Relaxed structures: I41md NbAs(001) on P-43m Cu3TaSe4(100)

5 cells of NbAs(001) on 2 of Cu3TaSe4(100), with [120] along [011]; the film is strained by +2.9% and +2.9% in the plane and −2.4% along its normal. The learned potential PET-MAD placed the film on the substrate, for up to three pairs of terminations. DFT then relaxed up to 6 Å on each side of the interface, with the rest of the substrate held and the rest of the film rigid, and the same atoms of each slab alone.

The strained slab of I41md NbAs(001) alone (20 As and 20 Nb atoms), relaxed in r2SCAN+rVV10:
40
Lattice="5.6194 5.6194 0 -5.6194 5.6194 0 0 0 22.4" pbc="T T F"
Nb -1.387 1.964 6.596
Nb 3.11 4.21 6.596
Nb -0.261 5.337 6.616
Nb -3.637 6.455 6.617
Nb 0.862 8.708 6.632
As 1.99 6.455 6.943
As -0.27 10.957 6.923
As 0.862 3.087 6.996
As -2.503 4.21 6.953
As -1.393 7.583 6.969
Nb -0.828 3.646 9.02
Nb -4.198 4.773 8.996
Nb 3.67 5.889 8.999
Nb 0.296 7.008 9.007
Nb -3.072 8.139 9.027
As 0.295 1.394 9.983
As 1.425 4.769 9.985
As -1.951 5.891 9.985
As 2.546 8.138 9.98
As -0.826 9.266 9.98
Nb 0.86 3.082 11.918
Nb -2.512 4.206 11.918
Nb 1.984 6.454 11.918
Nb -1.388 7.577 11.918
Nb -0.264 10.949 11.918
As -1.388 1.958 12.853
As 3.108 4.205 12.853
As -0.264 5.329 12.853
As -3.636 6.453 12.853
As 0.86 8.701 12.853
Nb 0.298 1.394 14.829
Nb 1.422 4.765 14.829
Nb -1.95 5.889 14.829
Nb 2.546 8.137 14.829
Nb -0.826 9.261 14.829
As -0.827 3.64 15.725
As -4.199 4.764 15.725
As 3.668 5.888 15.725
As 0.297 7.012 15.725
As -3.075 8.136 15.725
